Relaxed structures: Pm-3m MgPd(100) on Pbcn Rh2S3(100)

4 cells of MgPd(100) on 1 of Rh2S3(100), with [001] along [010]; the film is strained by −2.2% and −4.7% in the plane and +5.8% along its normal. The learned potential PET-MAD placed the film on the substrate, for up to three pairs of terminations. DFT then relaxed up to 6 Å on each side of the interface, with the rest of the substrate held and the rest of the film rigid, and the same atoms of each slab alone.

The interface (16 Mg, 16 Pd, 24 Rh and 36 S atoms), relaxed in r2SCAN+rVV10:
92
Lattice="5.9894 0 0 0 6.1446 0 0 0 50.4" pbc="T T F"
S 3.631 0.635 6.7
S 2.353 3.712 6.698
Rh 4.384 2.778 7.218
Rh 1.596 5.851 7.218
S 0.33 1.489 7.936
S 5.654 4.557 7.935
Rh 4.485 0.188 8.902
Rh 1.502 3.262 8.905
S 3.618 2.393 9.327
S 2.368 5.468 9.327
S 0.655 2.417 10.931
S 5.334 5.49 10.931
Rh 1.482 0.196 11.312
Rh 4.507 3.269 11.314
S 3.283 1.536 12.223
S 2.706 4.608 12.223
Rh 1.489 2.872 13.129
Rh 4.5 5.944 13.129
S 0.654 0.655 13.51
S 5.335 3.727 13.51
S 3.648 0.655 15.178
S 2.341 3.727 15.178
Rh 4.484 2.872 15.56
Rh 1.505 5.944 15.56
S 0.288 1.536 16.466
S 5.701 4.608 16.466
Rh 4.484 0.201 17.371
Rh 1.505 3.273 17.371
S 3.648 2.418 17.753
S 2.341 5.49 17.753
S 0.654 2.418 19.421
S 5.335 5.49 19.421
Rh 1.489 0.201 19.803
Rh 4.5 3.273 19.803
S 3.283 1.536 20.709
S 2.706 4.608 20.709
Rh 1.489 2.872 21.614
Rh 4.5 5.944 21.614
S 0.654 0.655 21.996
S 5.335 3.727 21.996
S 3.648 0.655 23.664
S 2.341 3.727 23.664
Rh 4.484 2.872 24.046
Rh 1.505 5.944 24.046
S 0.288 1.536 24.951
S 5.701 4.608 24.951
Rh 4.489 0.193 25.85
Rh 1.5 3.266 25.85
S 3.645 2.405 26.265
S 2.345 5.477 26.265
S 0.664 2.407 27.863
S 5.326 5.48 27.863
Rh 1.486 0.181 28.308
Rh 4.505 3.253 28.307
S 3.305 1.479 29.293
S 2.686 4.551 29.293
Rh 1.524 2.78 30.188
Rh 4.466 5.852 30.189
S 0.68 0.542 30.527
S 5.312 3.614 30.526
Mg 2.97 1.531 32.094
Mg 3.015 4.603 32.093
Mg 5.942 1.887 32.439
Mg 0.042 4.959 32.441
Pd 4.41 0.206 33.932
Pd 1.575 3.277 33.932
Pd 1.556 0.203 34.032
Pd 4.429 3.274 34.032
Mg 5.986 1.729 35.605
Mg 5.988 4.801 35.605
Mg 2.994 1.735 35.686
Mg 2.991 4.807 35.686
Pd 1.482 0.194 37.316
Pd 4.505 0.194 37.311
Pd 1.48 3.266 37.311
Pd 4.503 3.267 37.316
Mg 2.992 1.73 38.991
Mg 5.987 1.73 38.991
Mg 2.992 4.802 38.991
Mg 5.987 4.802 38.991
Pd 1.497 0.194 40.615
Pd 4.492 0.194 40.615
Pd 1.497 3.266 40.615
Pd 4.492 3.266 40.615
Mg 2.992 1.73 42.309
Mg 5.987 1.73 42.309
Mg 2.992 4.802 42.309
Mg 5.987 4.802 42.309
Pd 1.495 0.193 43.827
Pd 4.49 0.193 43.827
Pd 1.495 3.266 43.827
Pd 4.49 3.266 43.827

The slab of Pbcn Rh2S3(100) alone (24 Rh and 36 S atoms), relaxed in r2SCAN+rVV10:
60
Lattice="5.9894 0 0 0 6.1446 0 0 0 38.4" pbc="T T F"
S 3.631 0.635 7.312
S 2.353 3.712 7.31
Rh 4.384 2.778 7.83
Rh 1.596 5.851 7.831
S 0.33 1.489 8.549
S 5.654 4.557 8.547
Rh 4.485 0.188 9.514
Rh 1.502 3.262 9.517
S 3.618 2.393 9.94
S 2.368 5.468 9.939
S 0.655 2.417 11.543
S 5.334 5.49 11.544
Rh 1.482 0.196 11.924
Rh 4.507 3.269 11.926
S 3.283 1.536 12.835
S 2.706 4.608 12.835
Rh 1.489 2.872 13.741
Rh 4.5 5.944 13.741
S 0.654 0.655 14.123
S 5.335 3.727 14.123
S 3.648 0.655 15.79
S 2.341 3.727 15.79
Rh 4.484 2.872 16.172
Rh 1.505 5.944 16.172
S 0.288 1.536 17.078
S 5.701 4.608 17.078
Rh 4.484 0.201 17.983
Rh 1.505 3.273 17.983
S 3.648 2.418 18.365
S 2.341 5.49 18.365
S 0.654 2.418 20.033
S 5.335 5.49 20.033
Rh 1.489 0.201 20.415
Rh 4.5 3.273 20.415
S 3.283 1.536 21.321
S 2.706 4.608 21.321
Rh 1.489 2.872 22.226
Rh 4.5 5.944 22.226
S 0.654 0.655 22.608
S 5.335 3.727 22.608
S 3.648 0.655 24.276
S 2.341 3.727 24.276
Rh 4.484 2.872 24.658
Rh 1.505 5.944 24.658
S 0.288 1.536 25.563
S 5.701 4.608 25.563
Rh 4.474 0.205 26.472
Rh 1.515 3.277 26.473
S 3.642 2.414 26.852
S 2.347 5.486 26.853
S 0.635 2.394 28.48
S 5.353 5.466 28.48
Rh 1.492 0.188 28.869
Rh 4.496 3.261 28.87
S 3.322 1.487 29.846
S 2.666 4.559 29.845
Rh 1.394 2.753 30.572
Rh 4.595 5.825 30.572
S 0.65 0.623 31.09
S 5.338 3.695 31.09

The strained slab of Pm-3m MgPd(100) alone (16 Mg and 16 Pd atoms), relaxed in r2SCAN+rVV10:
32
Lattice="5.9894 0 0 0 6.1446 0 0 0 25.6" pbc="T T F"
Mg 2.991 1.709 6.978
Mg 5.986 1.709 6.978
Mg 2.991 4.782 6.978
Mg 5.986 4.781 6.978
Pd 1.494 0.173 8.568
Pd 4.489 0.173 8.568
Pd 1.494 3.245 8.568
Pd 4.489 3.245 8.568
Mg 2.991 1.709 10.293
Mg 5.986 1.709 10.293
Mg 2.991 4.781 10.293
Mg 5.986 4.781 10.293
Pd 1.494 0.172 11.966
Pd 4.489 0.172 11.966
Pd 1.494 3.245 11.966
Pd 4.489 3.245 11.966
Mg 2.991 1.708 13.656
Mg 5.986 1.708 13.656
Mg 2.991 4.781 13.656
Mg 5.986 4.781 13.656
Pd 1.496 0.172 15.28
Pd 4.491 0.172 15.28
Pd 1.496 3.245 15.28
Pd 4.491 3.245 15.28
Mg 2.991 1.708 16.973
Mg 5.986 1.708 16.973
Mg 2.991 4.78 16.973
Mg 5.986 4.78 16.973
Pd 1.494 0.172 18.491
Pd 4.489 0.172 18.491
Pd 1.494 3.244 18.491
Pd 4.489 3.244 18.491

The interface (16 Mg, 16 Pd, 24 Rh and 36 S atoms), relaxed in r2SCAN+rVV10:
92
Lattice="5.9894 0 0 0 6.1446 0 0 0 50.4" pbc="T T F"
S 3.631 0.635 6.717
S 2.353 3.712 6.716
Rh 4.384 2.778 7.236
Rh 1.596 5.851 7.236
S 0.33 1.489 7.954
S 5.654 4.557 7.953
Rh 4.485 0.188 8.919
Rh 1.502 3.262 8.922
S 3.618 2.393 9.345
S 2.368 5.468 9.344
S 0.655 2.417 10.948
S 5.334 5.49 10.949
Rh 1.482 0.196 11.33
Rh 4.507 3.269 11.331
S 3.283 1.536 12.24
S 2.706 4.608 12.24
Rh 1.489 2.872 13.146
Rh 4.5 5.944 13.146
S 0.654 0.655 13.528
S 5.335 3.727 13.528
S 3.648 0.655 15.196
S 2.341 3.727 15.196
Rh 4.484 2.872 15.577
Rh 1.505 5.944 15.577
S 0.288 1.536 16.483
S 5.701 4.608 16.483
Rh 4.484 0.201 17.389
Rh 1.505 3.273 17.389
S 3.648 2.418 17.77
S 2.341 5.49 17.77
S 0.654 2.418 19.438
S 5.335 5.49 19.438
Rh 1.489 0.201 19.82
Rh 4.5 3.273 19.82
S 3.283 1.536 20.726
S 2.706 4.608 20.726
Rh 1.489 2.872 21.631
Rh 4.5 5.944 21.631
S 0.654 0.655 22.013
S 5.335 3.727 22.013
S 3.648 0.655 23.681
S 2.341 3.727 23.681
Rh 4.484 2.872 24.063
Rh 1.505 5.944 24.063
S 0.288 1.536 24.969
S 5.701 4.608 24.969
Rh 4.479 0.206 25.867
Rh 1.512 3.279 25.873
S 3.642 2.415 26.275
S 2.35 5.488 26.261
S 0.64 2.429 27.89
S 5.345 5.489 27.865
Rh 1.503 0.208 28.281
Rh 4.482 3.297 28.291
S 2.671 4.577 29.24
S 3.297 1.524 29.259
Rh 4.502 5.874 30.008
Rh 1.45 2.794 30.059
S 0.596 0.611 30.47
S 5.328 3.713 30.606
Pd 3.865 1.638 32.222
Pd 3.84 4.593 32.346
Pd 0.947 4.693 32.301
Pd 0.954 1.577 32.544
Mg 2.449 0.067 33.941
Mg 5.338 0.051 33.88
Mg 5.381 3.153 33.916
Mg 2.412 3.161 33.971
Pd 0.89 1.606 35.57
Pd 3.91 1.619 35.614
Pd 0.888 4.709 35.593
Pd 3.907 4.689 35.618
Mg 2.399 0.09 37.276
Mg 5.396 0.09 37.288
Mg 2.391 3.158 37.273
Mg 5.403 3.159 37.281
Pd 0.903 1.625 38.973
Pd 3.897 1.625 38.973
Pd 0.903 4.697 38.973
Pd 3.897 4.697 38.973
Mg 2.399 0.089 40.608
Mg 5.393 0.089 40.608
Mg 2.399 3.162 40.608
Mg 5.393 3.162 40.608
Pd 0.902 1.626 42.3
Pd 3.896 1.626 42.3
Pd 0.902 4.699 42.3
Pd 3.896 4.699 42.3
Mg 2.396 0.092 43.862
Mg 5.39 0.092 43.862
Mg 2.396 3.164 43.862
Mg 5.39 3.164 43.862

The strained slab of Pm-3m MgPd(100) alone (16 Mg and 16 Pd atoms), relaxed in r2SCAN+rVV10:
32
Lattice="5.9894 0 0 0 6.1446 0 0 0 25.6" pbc="T T F"
Pd 0.914 1.686 6.984
Pd 3.909 1.686 6.984
Pd 0.914 4.756 6.984
Pd 3.909 4.756 6.983
Mg 2.411 0.148 8.516
Mg 5.406 0.148 8.517
Mg 2.411 3.221 8.518
Mg 5.406 3.221 8.519
Pd 0.914 1.683 10.238
Pd 3.909 1.684 10.238
Pd 0.914 4.757 10.239
Pd 3.909 4.757 10.239
Mg 2.412 0.148 11.9
Mg 5.407 0.148 11.9
Mg 2.412 3.22 11.9
Mg 5.406 3.22 11.9
Pd 0.915 1.684 13.597
Pd 3.909 1.684 13.597
Pd 0.915 4.756 13.597
Pd 3.909 4.756 13.597
Mg 2.411 0.148 15.232
Mg 5.405 0.148 15.232
Mg 2.411 3.22 15.232
Mg 5.405 3.22 15.232
Pd 0.914 1.685 16.924
Pd 3.909 1.685 16.924
Pd 0.914 4.757 16.924
Pd 3.909 4.757 16.924
Mg 2.408 0.151 18.486
Mg 5.403 0.151 18.486
Mg 2.408 3.223 18.486
Mg 5.403 3.223 18.486
